Relaxed crystal structures

MnO(OH) (P21), relaxed in r2SCAN+U:
{"group": "P2_1", "cell": {"a": 3.144, "b": 4.847, "c": 4.416, "beta": 95.62}, "sites": [["Mn", "2a", 0.7516, 0, 0.729], ["O", "2a", 0.7834, 0.3424, 0.9829], ["O", "2a", 0.723, 0.6577, 0.5133], ["H", "2a", 0.7552, 0.4763, 0.805]]}

MnO(OH)2 (Cc), relaxed in r2SCAN+U:
{"group": "Ia", "cell": {"a": 7.419, "b": 4.933, "c": 5.023, "beta": 93.47}, "sites": [["Mn", "4a", 0, 0.0131, 0], ["O", "4a", 0.955, 0.1729, 0.6757], ["O", "4a", 0.0505, 0.8308, 0.3347], ["O", "4a", 0.2518, 0.1218, -0.0037], ["H", "4a", 0.0166, 0.9665, 0.4747], ["H", "4a", 0.2508, 0.2312, 0.8329]]}

Mn3O5(OH) (Pmn21), relaxed in r2SCAN+U:
{"group": "Pmn2_1", "cell": {"a": 8.791, "b": 4.353, "c": 4.656}, "sites": [["Mn", "2a", 0, 0.2361, 0], ["Mn", "4b", 0.3265, 0.2467, 0.0175], ["O", "2a", 0, 0.4992, 0.3552], ["O", "2a", 0, 0.9809, 0.67], ["O", "4b", 0.3353, 0.5349, 0.3402], ["O", "4b", 0.3353, 0.9742, 0.6836], ["H", "2a", 0, 0.3139, 0.4829]]}
